Relaxed structures from a DFT study of the Σ27 (552)[1-10] symmetric tilt grain boundary in bcc Ta

They can include metastable forms and reference structures, such as a clean host or a free molecule. Learned potentials proposed many of the starting structures, and made any amorphous part.

One form of the boundary (Ta114), relaxed in r2SCAN:
114
Lattice="9.3474 0 0 0 8.5862 0 0 0 25.9187" pbc="T T T"
Ta 3.51 6.966 0.114
Ta 8.175 6.966 0.167
Ta 1.166 5.379 0.632
Ta 5.842 5.356 0.704
Ta 3.497 3.823 1.014
Ta 8.188 3.827 1.043
Ta 1.158 2.258 1.402
Ta 5.862 2.271 1.479
Ta 3.52 0.615 1.9
Ta 8.177 0.603 1.948
Ta 1.176 7.63 2.328
Ta 5.838 7.659 2.386
Ta 3.521 6.103 2.775
Ta 8.167 6.053 2.834
Ta 1.154 4.482 3.433
Ta 3.43 2.808 3.593
Ta 8.241 2.768 3.674
Ta 5.832 4.305 3.726
Ta 1.239 1.171 3.996
Ta 5.767 1.257 4.156
Ta 3.504 8.389 4.81
Ta 1.119 6.949 5.045
Ta 5.874 6.901 5.002
Ta 8.202 0.041 5.079
Ta 3.416 5.149 5.287
Ta 8.249 5.034 5.396
Ta 0.69 2.601 6.127
Ta 3.984 2.601 6.225
Ta 7.011 2.609 6.176
Ta 5.772 5.034 6.956
Ta 1.258 5.149 7.065
Ta 5.819 0.041 7.273
Ta 3.555 6.949 7.306
Ta 8.147 6.901 7.35
Ta 1.17 8.389 7.542
Ta 8.254 1.257 8.195
Ta 3.435 1.171 8.355
Ta 8.189 4.305 8.626
Ta 5.781 2.768 8.678
Ta 1.244 2.808 8.759
Ta 3.52 4.482 8.919
Ta 5.854 6.053 9.517
Ta 1.153 6.103 9.576
Ta 3.498 7.63 10.024
Ta 8.183 7.659 9.966
Ta 5.844 0.603 10.403
Ta 1.154 0.615 10.452
Ta 3.515 2.258 10.95
Ta 8.16 2.271 10.873
Ta 1.177 3.823 11.337
Ta 5.834 3.827 11.308
Ta 8.179 5.356 11.647
Ta 3.508 5.379 11.719
Ta 1.164 6.966 12.238
Ta 5.847 6.966 12.185
Ta 8.176 0.004 12.625
Ta 3.503 8.582 12.686
Ta 1.173 1.62 13.126
Ta 5.838 1.62 13.073
Ta 8.181 3.207 13.592
Ta 3.505 3.23 13.664
Ta 1.16 4.76 14.003
Ta 5.851 4.763 13.974
Ta 3.486 6.315 14.438
Ta 8.189 6.328 14.361
Ta 1.171 7.983 14.908
Ta 5.827 7.971 14.859
Ta 3.509 0.928 15.345
Ta 8.172 0.956 15.287
Ta 5.827 2.483 15.735
Ta 1.181 2.533 15.794
Ta 8.194 4.104 16.392
Ta 1.107 5.818 16.633
Ta 5.917 5.779 16.552
Ta 3.515 4.281 16.685
Ta 8.108 7.416 16.956
Ta 3.58 7.33 17.116
Ta 5.844 0.197 17.769
Ta 8.228 1.637 18.005
Ta 3.473 1.685 17.961
Ta 1.145 8.545 18.038
Ta 5.932 3.437 18.246
Ta 1.098 3.552 18.355
Ta 2.337 5.977 19.135
Ta 8.658 5.985 19.086
Ta 5.364 5.985 19.184
Ta 3.575 3.552 19.915
Ta 8.089 3.437 20.024
Ta 3.528 8.545 20.232
Ta 5.793 1.637 20.266
Ta 1.201 1.685 20.309
Ta 8.178 0.197 20.501
Ta 1.093 7.33 21.155
Ta 5.913 7.416 21.314
Ta 1.158 4.281 21.585
Ta 3.567 5.818 21.637
Ta 8.104 5.779 21.718
Ta 5.828 4.104 21.878
Ta 3.493 2.533 22.477
Ta 8.194 2.483 22.536
Ta 1.165 0.928 22.925
Ta 5.849 0.956 22.983
Ta 3.503 7.983 23.363
Ta 8.194 7.971 23.411
Ta 1.188 6.315 23.832
Ta 5.832 6.328 23.909
Ta 3.514 4.76 24.268
Ta 8.171 4.763 24.297
Ta 1.169 3.23 24.607
Ta 5.84 3.207 24.679
Ta 3.501 1.62 25.144
Ta 8.183 1.62 25.197
Ta 5.845 0.004 25.645
Ta 1.171 8.582 25.585

One form of the boundary (Ta114), relaxed in r2SCAN:
114
Lattice="9.3474 0 0 0 8.5862 0 0 0 25.9183" pbc="T T T"
Ta 8.18 7.523 0.027
Ta 3.508 7.501 0.1
Ta 1.165 5.913 0.618
Ta 5.848 5.913 0.565
Ta 8.177 4.289 1.005
Ta 3.504 4.297 1.066
Ta 1.174 2.673 1.506
Ta 5.839 2.673 1.454
Ta 3.506 1.063 2.044
Ta 8.182 1.086 1.971
Ta 1.161 8.12 2.382
Ta 5.852 8.117 2.354
Ta 8.19 6.551 2.741
Ta 3.487 6.564 2.818
Ta 5.828 4.908 3.24
Ta 1.172 4.897 3.287
Ta 8.173 3.337 3.667
Ta 3.51 3.366 3.726
Ta 5.828 1.81 4.115
Ta 1.182 1.76 4.174
Ta 8.194 0.189 4.772
Ta 5.919 7.1 4.933
Ta 1.108 7.061 5.013
Ta 3.516 0.012 5.066
Ta 8.11 5.463 5.336
Ta 3.581 5.55 5.496
Ta 5.845 4.097 6.151
Ta 3.474 2.608 6.342
Ta 8.229 2.656 6.384
Ta 1.146 4.332 6.416
Ta 5.932 0.856 6.626
Ta 1.099 0.741 6.735
Ta 2.337 6.902 7.515
Ta 8.657 6.895 7.464
Ta 5.364 6.895 7.566
Ta 3.575 0.741 8.295
Ta 8.089 0.856 8.404
Ta 5.793 2.656 8.646
Ta 3.528 4.332 8.615
Ta 1.2 2.608 8.688
Ta 8.177 4.097 8.88
Ta 1.092 5.55 9.534
Ta 5.912 5.463 9.695
Ta 1.158 0.012 9.965
Ta 3.566 7.061 10.017
Ta 8.103 7.1 10.098
Ta 5.827 0.189 10.259
Ta 3.492 1.76 10.857
Ta 8.194 1.81 10.916
Ta 1.164 3.366 11.305
Ta 5.848 3.337 11.364
Ta 3.502 4.897 11.743
Ta 8.193 4.908 11.791
Ta 1.187 6.564 12.212
Ta 5.831 6.551 12.289
Ta 3.513 8.12 12.648
Ta 8.17 8.117 12.676
Ta 1.168 1.063 12.986
Ta 5.839 1.086 13.059
Ta 3.5 2.673 13.524
Ta 8.182 2.673 13.577
Ta 1.17 4.297 13.964
Ta 5.844 4.289 14.025
Ta 3.509 5.913 14.413
Ta 8.174 5.913 14.465
Ta 1.165 7.501 14.931
Ta 5.842 7.523 15.003
Ta 3.496 0.47 15.314
Ta 8.187 0.466 15.342
Ta 1.157 2.035 15.7
Ta 5.86 2.022 15.777
Ta 3.519 3.678 16.199
Ta 8.176 3.69 16.246
Ta 1.174 5.25 16.626
Ta 5.838 5.221 16.685
Ta 3.52 6.776 17.074
Ta 8.166 6.826 17.133
Ta 1.153 8.397 17.731
Ta 3.429 1.486 17.892
Ta 8.24 1.525 17.972
Ta 5.831 8.574 18.025
Ta 1.238 3.123 18.295
Ta 5.766 3.036 18.455
Ta 3.503 4.489 19.11
Ta 1.119 5.93 19.343
Ta 5.874 5.978 19.301
Ta 8.201 4.254 19.375
Ta 3.415 7.73 19.586
Ta 8.249 7.845 19.694
Ta 0.691 1.691 20.424
Ta 3.983 1.691 20.525
Ta 7.011 1.684 20.474
Ta 5.773 7.845 21.254
Ta 1.258 7.73 21.363
Ta 5.82 4.254 21.574
Ta 3.555 5.93 21.605
Ta 8.148 5.978 21.648
Ta 1.171 4.489 21.839
Ta 8.255 3.036 22.494
Ta 3.436 3.123 22.654
Ta 8.19 8.574 22.924
Ta 5.781 1.525 22.977
Ta 1.245 1.486 23.057
Ta 3.521 8.397 23.218
Ta 5.855 6.826 23.816
Ta 1.154 6.776 23.875
Ta 3.499 5.25 24.323
Ta 8.184 5.221 24.264
Ta 1.154 3.678 24.75
Ta 5.845 3.69 24.702
Ta 3.516 2.035 25.248
Ta 8.161 2.022 25.171
Ta 1.178 0.47 25.635
Ta 5.834 0.466 25.607

One form of the boundary (Ta56), relaxed in r2SCAN:
{"group": "Pnma", "cell": {"a": 25.513, "b": 4.674, "c": 8.586}, "sites": [["Ta", "4c", 0.0088, 0.75, 0.4073], ["Ta", "4c", 0.0263, 0.25, 0.2244], ["Ta", "4c", 0.0448, 0.75, 0.0399], ["Ta", "4c", 0.0615, 0.25, 0.8536], ["Ta", "4c", 0.0785, 0.75, 0.6679], ["Ta", "4c", 0.0983, 0.25, 0.4798], ["Ta", "4c", 0.1145, 0.75, 0.2964], ["Ta", "4c", 0.1298, 0.25, 0.1207], ["Ta", "4c", 0.1519, 0.75, 0.9295], ["Ta", "4c", 0.1647, 0.25, 0.7379], ["Ta", "4c", 0.1788, 0.75, 0.562], ["Ta", "4c", 0.2118, 0.25, 0.3687], ["Ta", "4c", 0.2231, 0.75, 0.1845], ["Ta", "4c", 0.2243, 0.25, 0.9958]]}

One form of the boundary (Ta62), relaxed in r2SCAN:
62
Lattice="4.6737 0 0 0 8.5862 0 0 0 28.1639" pbc="T T T"
Ta 1.339 7.322 0.303
Ta 3.676 5.736 0.735
Ta 1.353 4.133 1.231
Ta 3.709 2.552 1.651
Ta 1.362 1.001 2.042
Ta 3.678 7.951 2.594
Ta 1.33 6.34 2.969
Ta 3.67 4.851 3.346
Ta 1.341 3.166 4
Ta 3.765 1.539 4.369
Ta 1.446 0.002 4.519
Ta 3.505 3.954 5.766
Ta 1.168 5.57 5.766
Ta 3.505 7.08 5.766
Ta 0.891 0.002 7.012
Ta 3.246 1.539 7.162
Ta 0.996 3.166 7.531
Ta 3.341 4.851 8.186
Ta 1.007 6.34 8.562
Ta 3.332 7.951 8.937
Ta 0.975 1.001 9.489
Ta 3.301 2.552 9.88
Ta 0.984 4.133 10.3
Ta 3.334 5.736 10.796
Ta 0.998 7.322 11.228
Ta 3.324 0.337 11.672
Ta 0.983 1.922 12.139
Ta 3.319 3.492 12.584
Ta 0.983 5.094 13.029
Ta 3.32 6.664 13.474
Ta 0.988 8.249 13.941
Ta 3.335 1.264 14.385
Ta 0.997 2.85 14.817
Ta 3.321 4.453 15.313
Ta 0.964 6.034 15.733
Ta 3.312 7.585 16.124
Ta 0.996 0.635 16.676
Ta 3.344 2.246 17.051
Ta 1.004 3.735 17.427
Ta 3.333 5.42 18.082
Ta 0.909 7.047 18.451
Ta 3.228 8.584 18.601
Ta 1.168 1.506 19.848
Ta 3.505 3.016 19.848
Ta 1.168 4.632 19.848
Ta 3.783 8.584 21.094
Ta 1.428 7.047 21.244
Ta 3.678 5.42 21.613
Ta 1.333 3.735 22.268
Ta 3.667 2.246 22.644
Ta 1.341 0.635 23.019
Ta 3.698 7.585 23.571
Ta 1.373 6.034 23.962
Ta 3.69 4.453 24.382
Ta 1.34 2.85 24.878
Ta 3.676 1.264 25.31
Ta 1.349 8.249 25.754
Ta 3.69 6.664 26.221
Ta 1.354 5.094 26.666
Ta 3.691 3.492 27.111
Ta 1.353 1.922 27.556
Ta 3.686 0.337 28.023

The cleaved cell (Ta114, net moment 0.9 μB), relaxed in r2SCAN:
114
Lattice="9.3474 0 0 0 8.5862 0 0 0 38.9187" pbc="T T F"
Ta 1.152 2.029 7.005
Ta 3.528 3.547 7.403
Ta 8.138 3.561 7.4
Ta 1.159 4.992 7.683
Ta 5.826 5.255 7.733
Ta 3.458 6.64 8.131
Ta 8.198 6.647 8.127
Ta 1.158 8.224 8.545
Ta 5.824 8.241 8.49
Ta 3.426 1.217 8.922
Ta 8.232 1.22 8.909
Ta 5.827 2.825 9.266
Ta 1.157 2.868 9.482
Ta 3.498 4.445 9.905
Ta 8.16 4.446 9.898
Ta 1.156 6.049 10.308
Ta 5.826 6.055 10.325
Ta 8.154 7.654 10.744
Ta 3.501 7.649 10.761
Ta 5.822 0.645 11.11
Ta 1.159 0.641 11.235
Ta 8.141 2.213 11.636
Ta 3.511 2.217 11.659
Ta 1.158 3.802 12.11
Ta 5.823 3.815 12.069
Ta 3.492 5.391 12.536
Ta 8.167 5.402 12.504
Ta 1.163 6.988 13.009
Ta 5.822 6.997 12.954
Ta 8.173 0 13.422
Ta 3.487 -0.001 13.46
Ta 5.82 1.604 13.846
Ta 1.165 1.605 13.926
Ta 3.492 3.214 14.416
Ta 8.169 3.196 14.369
Ta 1.153 4.765 14.795
Ta 5.831 4.755 14.756
Ta 3.479 6.322 15.232
Ta 8.173 6.333 15.164
Ta 5.807 7.981 15.644
Ta 1.164 7.987 15.689
Ta 3.502 0.946 16.127
Ta 8.155 0.967 16.073
Ta 5.814 2.496 16.536
Ta 1.171 2.533 16.592
Ta 8.183 4.1 17.159
Ta 5.905 5.782 17.334
Ta 1.1 5.82 17.416
Ta 3.504 4.282 17.458
Ta 8.098 7.428 17.737
Ta 3.569 7.34 17.899
Ta 5.828 0.213 18.546
Ta 8.215 1.649 18.787
Ta 3.463 1.699 18.754
Ta 1.135 8.556 18.827
Ta 5.915 3.455 19.048
Ta 1.089 3.566 19.141
Ta 2.326 5.993 19.918
Ta 8.64 5.996 19.864
Ta 5.352 6.005 19.97
Ta 3.563 3.565 20.705
Ta 8.084 3.445 20.808
Ta 5.787 1.64 21.05
Ta 3.513 8.567 21.041
Ta 1.192 1.698 21.092
Ta 8.173 0.202 21.285
Ta 1.084 7.339 21.945
Ta 5.901 7.425 22.108
Ta 1.153 4.286 22.385
Ta 3.554 5.827 22.421
Ta 8.098 5.786 22.498
Ta 5.817 4.114 22.663
Ta 3.482 2.542 23.257
Ta 8.185 2.498 23.315
Ta 1.16 0.948 23.715
Ta 5.837 0.968 23.767
Ta 3.491 7.989 24.156
Ta 8.196 7.984 24.188
Ta 1.183 6.332 24.617
Ta 5.826 6.341 24.686
Ta 3.503 4.764 25.065
Ta 8.174 4.761 25.09
Ta 1.167 3.222 25.408
Ta 5.829 3.202 25.451
Ta 3.492 1.623 25.942
Ta 8.18 1.625 25.975
Ta 1.167 0.006 26.389
Ta 5.833 0.005 26.428
Ta 3.494 6.98 26.839
Ta 8.181 6.977 26.857
Ta 1.169 5.358 27.31
Ta 5.831 5.366 27.345
Ta 3.496 3.801 27.763
Ta 8.179 3.807 27.769
Ta 1.165 2.256 28.18
Ta 5.836 2.253 28.198
Ta 3.494 0.644 28.629
Ta 8.179 0.641 28.641
Ta 1.165 7.636 29.042
Ta 5.835 7.64 29.056
Ta 3.497 6.051 29.459
Ta 8.175 6.052 29.459
Ta 1.163 4.407 30.116
Ta 5.835 4.412 30.136
Ta 3.495 2.774 30.416
Ta 8.178 2.776 30.421
Ta 1.163 1.267 30.8
Ta 5.837 1.266 30.807
Ta 3.489 8.219 31.259
Ta 8.182 8.217 31.262
Ta 1.165 6.749 31.643
Ta 5.829 6.78 31.649
Ta 3.507 5.171 31.914
Ta 8.163 5.18 31.911

The cleaved cell (Ta114, net moment 0.4 μB), relaxed in r2SCAN:
114
Lattice="9.3474 0 0 0 8.5862 0 0 0 38.9187" pbc="T T F"
Ta 8.155 3.632 6.828
Ta 1.195 5.134 7.237
Ta 5.785 5.149 7.239
Ta 8.174 6.588 7.512
Ta 3.488 6.856 7.557
Ta 1.131 8.242 7.96
Ta 5.866 8.243 7.958
Ta 3.496 1.248 8.336
Ta 8.173 1.233 8.379
Ta 1.095 2.808 8.749
Ta 5.895 2.809 8.738
Ta 3.492 4.411 9.074
Ta 8.169 4.46 9.296
Ta 1.169 6.04 9.738
Ta 5.822 6.042 9.738
Ta 8.173 7.65 10.129
Ta 3.494 7.65 10.163
Ta 1.178 0.657 10.59
Ta 5.816 0.65 10.58
Ta 3.496 2.242 10.965
Ta 8.169 2.231 11.06
Ta 1.182 3.801 11.466
Ta 5.807 3.81 11.459
Ta 3.489 5.378 11.898
Ta 8.174 5.392 11.907
Ta 1.172 6.987 12.374
Ta 5.82 6.982 12.356
Ta 3.493 0.01 12.813
Ta 8.175 0.003 12.808
Ta 5.828 1.618 13.248
Ta 1.167 1.615 13.284
Ta 3.491 3.213 13.773
Ta 8.179 3.197 13.78
Ta 5.825 4.762 14.133
Ta 1.164 4.767 14.157
Ta 8.181 6.341 14.548
Ta 3.477 6.331 14.602
Ta 5.804 7.983 15.028
Ta 1.175 7.989 15.061
Ta 3.501 0.946 15.496
Ta 8.165 0.969 15.458
Ta 5.812 2.498 15.909
Ta 1.182 2.543 15.963
Ta 8.188 4.111 16.558
Ta 5.908 5.785 16.72
Ta 3.505 4.283 16.826
Ta 1.106 5.827 16.795
Ta 8.102 7.423 17.12
Ta 3.575 7.338 17.275
Ta 5.83 0.206 17.931
Ta 3.462 1.7 18.121
Ta 8.219 1.643 18.169
Ta 1.145 8.552 18.199
Ta 5.919 3.446 18.419
Ta 1.093 3.563 18.517
Ta 8.663 5.996 19.249
Ta 2.337 5.985 19.3
Ta 5.37 5.999 19.357
Ta 3.564 3.556 20.082
Ta 8.086 3.444 20.177
Ta 5.785 1.643 20.437
Ta 3.517 8.551 20.391
Ta 1.19 1.695 20.469
Ta 8.17 0.203 20.669
Ta 1.085 7.333 21.321
Ta 5.899 7.423 21.496
Ta 1.147 4.28 21.749
Ta 3.554 5.814 21.801
Ta 8.092 5.775 21.878
Ta 5.818 4.094 22.064
Ta 3.484 2.526 22.636
Ta 8.18 2.491 22.694
Ta 1.152 0.94 23.091
Ta 5.845 0.963 23.155
Ta 3.492 7.982 23.531
Ta 8.187 7.976 23.576
Ta 1.172 6.319 23.988
Ta 5.827 6.329 24.072
Ta 3.505 4.762 24.424
Ta 8.159 4.754 24.464
Ta 1.159 3.213 24.778
Ta 5.825 3.192 24.867
Ta 3.482 1.6 25.307
Ta 8.181 1.611 25.387
Ta 5.831 0.004 25.818
Ta 1.165 8.577 25.757
Ta 3.489 6.974 26.209
Ta 8.174 6.992 26.259
Ta 1.148 5.378 26.674
Ta 5.831 5.386 26.751
Ta 3.502 3.807 27.098
Ta 8.149 3.823 27.15
Ta 1.133 2.23 27.527
Ta 5.858 2.229 27.641
Ta 3.496 0.624 27.96
Ta 8.175 0.643 28.103
Ta 1.157 7.628 28.463
Ta 5.851 7.664 28.472
Ta 3.513 6.035 28.895
Ta 8.174 6.052 28.881
Ta 1.15 4.46 29.326
Ta 5.88 4.447 29.546
Ta 3.45 2.853 29.682
Ta 8.226 2.831 29.878
Ta 1.176 1.226 30.3
Ta 5.777 1.281 30.313
Ta 3.473 8.225 30.637
Ta 8.191 8.225 30.74
Ta 1.185 6.587 31.103
Ta 5.865 6.891 31.09
Ta 3.568 4.975 31.401
Ta 8.121 5.181 31.401
Ta 1.166 3.633 31.868
Ta 3.294 1.938 32.091
